Relaxed crystal structures

Au2GeMoO6 (P4/nmm), relaxed in r2SCAN:
{"group": "P4/nmm", "origin": 2, "cell": {"a": 6.464, "c": 7.385}, "sites": [["Au", "2a", 0.75, 0.25, 0], ["Au", "2c", 0.25, 0.25, 0.1508], ["Ge", "2b", 0.75, 0.25, 0.5], ["Mo", "2c", 0.25, 0.25, 0.6538], ["O", "2c", 0.25, 0.25, 0.4092], ["O", "2c", 0.25, 0.25, 0.8953], ["O", "8i", 0.25, 0.5517, 0.6616]]}

Au2GeMoO6 (P21/m), relaxed in r2SCAN:
{"group": "P2_1/m", "cell": {"a": 7.554, "b": 5.781, "c": 8.403, "beta": 121.59}, "sites": [["Ge", "2a", 0, 0, 0], ["Mo", "2e", 0.0495, 0.25, 0.3558], ["Au", "2e", 0.4841, 0.25, 0.1575], ["Au", "2e", 0.5137, 0.25, 0.7952], ["O", "2e", 0.1699, 0.25, 0.0184], ["O", "2e", 0.8284, 0.25, -0.0158], ["O", "4f", 0.1139, 0.0051, 0.265], ["O", "2e", 0.2076, 0.25, 0.6014], ["O", "2e", 0.7944, 0.25, 0.3108]]}

Au2GeMoO6 (C2), relaxed in r2SCAN:
{"group": "C2", "cell": {"a": 5.276, "b": 8.858, "c": 6.325, "beta": 102.73}, "sites": [["Mo", "2a", 0, 0.97, 0], ["Ge", "2a", 0, 0.3169, 0], ["O", "4c", 0.9583, 0.1486, 0.1759], ["O", "4c", 0.8428, 0.8431, 0.1584], ["O", "4c", 0.3638, 0.9557, 0.1757], ["Au", "2b", 0, 0.1491, 0.5], ["Au", "2b", 0, 0.4743, 0.5]]}

Au2GeMoO6 (P21/m), relaxed in r2SCAN:
{"group": "P2_1/m", "cell": {"a": 6.683, "b": 5.804, "c": 7.478, "beta": 103.88}, "sites": [["Au", "4f", 0.1961, 0.0005, 0.4313], ["Ge", "2e", 0.0002, 0.25, 0.0031], ["Mo", "2e", 0.5575, 0.25, 0.17], ["O", "2e", 0.2982, 0.25, 0.0383], ["O", "2e", 0.7121, 0.25, 0.005], ["O", "4f", 0.0295, 0.5053, 0.1653], ["O", "4f", 0.3898, 0.5038, 0.6883]]}

Au2GeMoO6 (P-4), relaxed in r2SCAN:
{"group": "P-4", "cell": {"a": 4.397, "c": 57.512}, "sites": [["Ge", "2g", 0, 0.5, 0.0126], ["Ge", "2g", 0, 0.5, 0.9625], ["Ge", "2g", 0, 0.5, 0.0628], ["Ge", "2g", 0, 0.5, 0.9125], ["O", "4h", 0.3053, 0.8063, 0.0125], ["O", "4h", 0.8041, 0.6926, 0.0375], ["O", "4h", 0.301, 0.8086, 0.0624], ["O", "4h", 0.7927, 0.6918, 0.0874], ["O", "4h", 0.2746, 0.8002, 0.111], ["Mo", "2g", 0, 0.5, 0.1166], ["O", "4h", 0.236, 0.2972, 0.1387], ["Au", "2f", 0.5, 0.5, 0.1609], ["O", "4h", 0.2434, 0.2917, 0.186], ["Mo", "2g", 0, 0.5, 0.2049], ["O", "4h", 0.2252, 0.7532, 0.2217], ["Au", "4h", 0.2447, 0.7564, 0.257], ["O", "4h", 0.2305, 0.7501, 0.292], ["Mo", "2g", 0, 0.5, 0.3091], ["O", "4h", 0.2428, 0.2878, 0.3276], ["Au", "2f", 0.5, 0.5, 0.3534], ["O", "4h", 0.2494, 0.2835, 0.3786], ["Mo", "2g", 0, 0.5, 0.3971], ["O", "4h", 0.2118, 0.7422, 0.4152], ["Au", "4h", 0.267, 0.7559, 0.4532], ["Au", "4h", 0.2425, 0.2545, 0.4842]]}

Au2GeMoO6 (C2221), relaxed in r2SCAN:
{"group": "C222_1", "cell": {"a": 115.76, "b": 4.363, "c": 4.418}, "sites": [["Ge", "4a", 0.7563, 0, 0], ["Ge", "4a", 0.7314, 0, 0], ["Ge", "4a", 0.7812, 0, 0], ["Ge", "4a", 0.7065, 0, 0], ["O", "8c", 0.2438, 0.3019, 0.8094], ["O", "8c", 0.2313, 0.8012, 0.69], ["O", "8c", 0.219, 0.2984, 0.8109], ["O", "8c", 0.2065, 0.7905, 0.6898], ["O", "8c", 0.1948, 0.2737, 0.8011], ["Mo", "4a", 0.808, 0, 0], ["O", "8c", 0.181, 0.2367, 0.2975], ["Au", "4a", 0.3301, 0, 0], ["O", "8c", 0.1574, 0.2432, 0.2907], ["Mo", "4a", 0.8519, 0, 0], ["O", "8c", 0.1396, 0.2284, 0.7487], ["Au", "8c", 0.1221, 0.2505, 0.7527], ["O", "8c", 0.1047, 0.2387, 0.7671], ["Mo", "4a", 0.0959, 0, 0], ["O", "8c", 0.0869, 0.2328, 0.2278], ["Au", "8c", 0.0695, 0.2515, 0.2516], ["O", "8c", 0.0522, 0.2462, 0.2622], ["Mo", "4a", 0.9564, 0, 0], ["O", "8c", 0.0344, 0.2251, 0.722], ["Au", "8c", 0.0156, 0.2572, 0.7738], ["Au", "4b", 0, 0.2466, 0.25]]}

Au2GeMoO6 (C2/m), relaxed in r2SCAN:
{"group": "C2/m", "cell": {"a": 14.947, "b": 5.778, "c": 8.348, "beta": 120.36}, "sites": [["Ge", "4e", 0.25, 0.25, 0], ["Mo", "4i", 0.2756, 0, 0.3607], ["O", "4i", 0.3361, 0, 0.0177], ["O", "4i", 0.1636, 0, 0.9847], ["O", "8j", 0.3049, 0.2454, 0.2638], ["O", "4i", 0.3577, 0, 0.6032], ["O", "4i", 0.15, 0, 0.3295], ["Au", "4i", 0.4907, 0, 0.2052], ["Au", "4i", 0.0051, 0, 0.8268]]}

Au2GeMoO6 (P3), relaxed in r2SCAN:
{"group": "P3", "cell": {"a": 5.128, "c": 16.655}, "sites": [["O", "3d", 0.385, -0.0022, 0], ["Ge", "1b", "1/3", "2/3", 0.0639], ["Ge", "1c", "2/3", "1/3", 0.0631], ["O", "3d", 0.6574, 0.0036, 0.1193], ["Mo", "1a", 0, 0, 0.198], ["O", "3d", 0.2671, 0.9398, 0.2501], ["Mo", "1b", "1/3", "2/3", 0.3316], ["O", "3d", 0.6314, -0.0273, 0.3857], ["Au", "3d", 0.674, 0.0117, 0.506], ["O", "3d", 0.7185, 0.0616, 0.6296], ["Ge", "1c", "2/3", "1/3", 0.694], ["Mo", "1a", 0, 0, 0.6934], ["O", "3d", 0.342, 0.0581, 0.7576], ["Au", "3d", 0.3439, 0.0072, 0.8809]]}

Au2GeMoO6 (P-4), relaxed in r2SCAN:
{"group": "P-4", "cell": {"a": 4.378, "c": 58.615}, "sites": [["Ge", "2g", 0, 0.5, 0.0124], ["Ge", "2g", 0, 0.5, 0.9631], ["Ge", "2g", 0, 0.5, 0.062], ["Ge", "2g", 0, 0.5, 0.9135], ["O", "4h", 0.3054, 0.8056, 0.0122], ["O", "4h", 0.8052, 0.6943, 0.0369], ["O", "4h", 0.304, 0.8051, 0.0612], ["O", "4h", 0.7987, 0.699, 0.0857], ["O", "4h", 0.2869, 0.7912, 0.1088], ["Mo", "2g", 0, 0.5, 0.1156], ["O", "4h", 0.2178, 0.2929, 0.1368], ["Au", "4h", 0.2483, 0.2525, 0.1697], ["O", "4h", 0.235, 0.2253, 0.2042], ["Mo", "2e", 0, 0, 0.2221], ["O", "4h", 0.2369, 0.7646, 0.2396], ["Au", "4h", 0.2514, 0.7498, 0.2738], ["O", "4h", 0.2376, 0.7328, 0.3082], ["Mo", "2g", 0, 0.5, 0.3257], ["O", "4h", 0.2326, 0.2696, 0.3435], ["Au", "4h", 0.2503, 0.2478, 0.3779], ["O", "4h", 0.2488, 0.239, 0.4118], ["Mo", "2e", 0, 0, 0.4289], ["O", "4h", 0.2198, 0.7746, 0.4471], ["Au", "4h", 0.2559, 0.7431, 0.4848]]}

Au2GeMoO6 (C2221), relaxed in r2SCAN:
{"group": "C222_1", "cell": {"a": 55.704, "b": 4.376, "c": 4.419}, "sites": [["Ge", "4a", 0.7633, 0, 0], ["Ge", "4a", 0.7111, 0, 0], ["O", "8c", 0.2373, 0.2994, 0.8103], ["O", "8c", 0.2116, 0.7912, 0.6915], ["O", "8c", 0.1871, 0.2736, 0.8], ["Mo", "4a", 0.8192, 0, 0], ["O", "8c", 0.1585, 0.2369, 0.2995], ["Au", "4a", 0.3649, 0, 0], ["O", "8c", 0.1096, 0.2509, 0.2889], ["Mo", "4a", 0.9098, 0, 0], ["O", "8c", 0.0717, 0.2108, 0.7432], ["Au", "8c", 0.0323, 0.2608, 0.7668], ["Au", "4b", 0, 0.2444, 0.25]]}

Au2GeMoO6 (C2221), relaxed in r2SCAN+rVV10:
{"group": "C222_1", "cell": {"a": 115.547, "b": 4.329, "c": 4.371}, "sites": [["Ge", "4a", 0.7563, 0, 0], ["Ge", "4a", 0.7313, 0, 0], ["Ge", "4a", 0.7814, 0, 0], ["Ge", "4a", 0.7063, 0, 0], ["O", "8c", 0.2438, 0.3014, 0.8087], ["O", "8c", 0.2312, 0.8007, 0.6906], ["O", "8c", 0.2188, 0.298, 0.8103], ["O", "8c", 0.2063, 0.7909, 0.69], ["O", "8c", 0.1945, 0.2756, 0.8018], ["Mo", "4a", 0.8084, 0, 0], ["O", "8c", 0.1806, 0.236, 0.2916], ["Au", "4a", 0.3304, 0, 0], ["O", "8c", 0.1572, 0.2421, 0.2846], ["Mo", "4a", 0.8522, 0, 0], ["O", "8c", 0.1395, 0.2348, 0.7515], ["Au", "8c", 0.122, 0.2519, 0.7517], ["O", "8c", 0.1046, 0.2414, 0.7632], ["Mo", "4a", 0.0958, 0, 0], ["O", "8c", 0.0869, 0.2356, 0.2315], ["Au", "8c", 0.0694, 0.2524, 0.2518], ["O", "8c", 0.0522, 0.2503, 0.2571], ["Mo", "4a", 0.9563, 0, 0], ["O", "8c", 0.0345, 0.227, 0.725], ["Au", "8c", 0.0157, 0.258, 0.7686], ["Au", "4b", 0, 0.2457, 0.25]]}

Au2GeMoO6 (P-1), relaxed in r2SCAN:
{"group": "P-1", "cell": {"a": 4.993, "b": 9.145, "c": 13.145, "alpha": 103.49, "beta": 93.11, "gamma": 89.96}, "sites": [["Au", "2i", 0.2362, 0.2528, 0.4955], ["Au", "2i", 0.2517, 0.8961, 0.0027], ["Au", "2i", 0.2569, 0.5846, 0.5055], ["Au", "2i", 0.2567, 0.9156, 0.4975], ["Ge", "2i", 0.062, 0.6696, 0.2602], ["Ge", "2i", 0.4386, 0.4905, 0.7408], ["Mo", "2i", 0.0576, 0.3089, 0.2404], ["Mo", "2i", 0.4409, 0.1416, 0.7556], ["O", "2i", 0.102, 0.8337, 0.8558], ["O", "2i", 0.1214, 0.5102, 0.8126], ["O", "2i", 0.1366, 0.2189, 0.8186], ["O", "2i", 0.182, 0.2185, 0.3373], ["O", "2i", 0.248, 0.538, 0.3402], ["O", "2i", 0.2478, 0.8408, 0.3366], ["O", "2i", 0.2505, 0.6134, 0.6668], ["O", "2i", 0.2546, 0.3048, 0.6595], ["O", "2i", 0.3145, 0.9907, 0.6557], ["O", "2i", 0.3627, 0.3469, 0.1789], ["O", "2i", 0.3787, 0.6437, 0.1881], ["O", "2i", 0.4003, 0.9413, 0.1501]]}

Cu2GeMoO6 (P-1), relaxed in r2SCAN:
{"group": "P-1", "cell": {"a": 4.959, "b": 8.694, "c": 11.154, "alpha": 105.04, "beta": 82.36, "gamma": 90.05}, "sites": [["Cu", "2i", 0.2295, 0.2529, 0.5024], ["Cu", "2i", 0.2512, 0.8789, 0.0003], ["Cu", "2i", 0.2598, 0.5827, 0.5027], ["Cu", "2i", 0.2606, 0.9095, 0.495], ["Ge", "2i", 0.1692, 0.6598, 0.228], ["Ge", "2i", 0.3326, 0.5076, 0.7707], ["Mo", "2i", 0.1661, 0.2838, 0.2144], ["Mo", "2i", 0.3315, 0.1405, 0.7853], ["O", "2i", -0.0443, 0.8725, 0.8956], ["O", "2i", -0.0223, 0.5336, 0.8566], ["O", "2i", -0.0159, 0.2227, 0.8677], ["O", "2i", 0.2455, 0.2034, 0.3356], ["O", "2i", 0.3173, 0.5289, 0.3273], ["O", "2i", 0.3126, 0.8422, 0.3232], ["O", "2i", 0.1872, 0.6257, 0.6751], ["O", "2i", 0.1831, 0.3099, 0.6753], ["O", "2i", 0.2523, 0.9818, 0.662], ["O", "2i", 0.5143, 0.3118, 0.1333], ["O", "2i", 0.5233, 0.6288, 0.1428], ["O", "2i", 0.5466, 0.9433, 0.1049]]}

Cu2GeMoO6 (P21/m), relaxed in r2SCAN:
{"group": "P2_1/m", "cell": {"a": 7.03, "b": 5.708, "c": 8.346, "beta": 121.74}, "sites": [["Ge", "2a", 0, 0, 0], ["Mo", "2e", 0.0627, 0.25, 0.3619], ["Cu", "2e", 0.489, 0.25, 0.1485], ["Cu", "2e", 0.514, 0.25, 0.814], ["O", "2e", 0.1838, 0.25, 0.0169], ["O", "2e", 0.8169, 0.25, -0.0117], ["O", "4f", 0.1323, 0.0029, 0.2696], ["O", "2e", 0.2355, 0.25, 0.6088], ["O", "2e", 0.7858, 0.25, 0.3124]]}

Cu2GeMoO6 (Ima2), relaxed in r2SCAN:
{"group": "Ima2", "cell": {"a": 24.239, "b": 8.809, "c": 4.938}, "sites": [["Cu", "4a", 0, 0, 0], ["Cu", "4b", 0.25, 0.1702, 0.1644], ["Cu", "8c", 0.0008, 0.1687, 0.4982], ["Ge", "8c", 0.1178, 0.6667, 0.3378], ["Mo", "8c", 0.1265, 0.0347, 0.3331], ["O", "8c", 0.0738, 0.1556, 0.4495], ["O", "8c", 0.0751, 0.6706, 0.0139], ["O", "8c", 0.0763, 0.5172, 0.514], ["O", "8c", 0.1559, 0.6695, 0.6653], ["O", "8c", 0.1595, 0.5243, 0.15], ["O", "8c", 0.1765, 0.1526, 0.1872]]}

Au2GeMoO6 (P-1), relaxed in r2SCAN+rVV10:
{"group": "P-1", "cell": {"a": 4.975, "b": 8.951, "c": 12.971, "alpha": 103.25, "beta": 91.86, "gamma": 89.94}, "sites": [["Au", "2i", 0.2393, 0.2517, 0.4977], ["Au", "2i", 0.251, 0.9004, 0.0019], ["Au", "2i", 0.2554, 0.5842, 0.5044], ["Au", "2i", 0.2553, 0.915, 0.4968], ["Ge", "2i", 0.0733, 0.6697, 0.2553], ["Ge", "2i", 0.4271, 0.4938, 0.7451], ["Mo", "2i", 0.0715, 0.3032, 0.239], ["Mo", "2i", 0.428, 0.1371, 0.7584], ["O", "2i", 0.0907, 0.8415, 0.856], ["O", "2i", 0.1052, 0.5136, 0.8175], ["O", "2i", 0.1204, 0.2153, 0.8241], ["O", "2i", 0.1937, 0.2123, 0.3376], ["O", "2i", 0.2543, 0.5351, 0.3371], ["O", "2i", 0.2544, 0.8434, 0.3339], ["O", "2i", 0.2427, 0.6169, 0.668], ["O", "2i", 0.2484, 0.3044, 0.6632], ["O", "2i", 0.3044, 0.9848, 0.6571], ["O", "2i", 0.3798, 0.3399, 0.1744], ["O", "2i", 0.3947, 0.6435, 0.1828], ["O", "2i", 0.4104, 0.9487, 0.1482]]}
